Relaxed surfaces of WAl (P4/nmm)

Miller indices refer to the conventional cell with roughly a = 3.3 Å, c = 5.8 Å. A slab's termination, or an adsorbate's site, needn't be the most stable one. Unless it was free, the lattice is the bulk crystal's, which may come from another functional.

A (001) slab (4 Al and 4 W atoms), relaxed in r2SCAN:
8
Lattice="3.2455 0 0 0 3.2455 0 0 0 24.9464" pbc="T T F"
Al 2.434 2.434 7.476
W 0.811 0.811 8.845
W 2.434 2.434 10.273
Al 0.811 0.811 11.744
Al 2.434 2.434 13.203
W 0.811 0.811 14.673
W 2.434 2.434 16.101
Al 0.811 0.811 17.471

A (001) slab with CO added as an adsorbate (16 Al, 1 C, 1 O and 16 W atoms), relaxed in r2SCAN with the first 16 atoms held:
34
Lattice="6.4909 0 0 0 6.4909 0 0 0 24.9464" pbc="T T F"
Al 2.434 2.434 6.226
Al 5.68 2.434 6.226
Al 2.434 5.68 6.226
Al 5.68 5.68 6.226
W 0.811 0.811 7.595
W 4.057 0.811 7.595
W 0.811 4.057 7.595
W 4.057 4.057 7.595
W 2.434 2.434 9.023
W 5.68 2.434 9.023
W 2.434 5.68 9.023
W 5.68 5.68 9.023
Al 0.811 0.811 10.494
Al 4.057 0.811 10.494
Al 0.811 4.057 10.494
Al 4.057 4.057 10.494
Al 2.434 2.434 11.926
Al 5.679 2.434 11.959
Al 2.434 5.68 11.959
Al 5.679 5.68 11.976
W 0.794 0.794 13.433
W 4.074 0.794 13.433
W 0.794 4.074 13.433
W 4.074 4.074 13.433
W 2.434 2.434 14.732
W 5.679 2.434 14.847
W 2.434 5.68 14.847
W 5.68 5.68 15.228
Al 0.921 0.922 16.216
Al 3.946 0.922 16.216
Al 0.921 3.946 16.216
Al 3.946 3.947 16.216
C 5.68 5.68 17.209
O 5.681 5.68 18.391

A (001) slab (16 Al and 16 W atoms), relaxed in r2SCAN with the first 16 atoms held:
32
Lattice="6.4909 0 0 0 6.4909 0 0 0 24.9464" pbc="T T F"
Al 2.434 2.434 6.226
Al 5.68 2.434 6.226
Al 2.434 5.68 6.226
Al 5.68 5.68 6.226
W 0.811 0.811 7.595
W 4.057 0.811 7.595
W 0.811 4.057 7.595
W 4.057 4.057 7.595
W 2.434 2.434 9.023
W 5.68 2.434 9.023
W 2.434 5.68 9.023
W 5.68 5.68 9.023
Al 0.811 0.811 10.494
Al 4.057 0.811 10.494
Al 0.811 4.057 10.494
Al 4.057 4.057 10.494
Al 2.434 2.434 11.955
Al 5.679 2.434 11.955
Al 2.434 5.68 11.955
Al 5.679 5.68 11.955
W 0.811 0.811 13.424
W 4.057 0.811 13.424
W 0.811 4.057 13.424
W 4.057 4.057 13.424
W 2.434 2.434 14.853
W 5.679 2.434 14.853
W 2.434 5.68 14.853
W 5.68 5.68 14.853
Al 0.812 0.812 16.222
Al 4.056 0.812 16.222
Al 0.812 4.056 16.222
Al 4.056 4.057 16.222
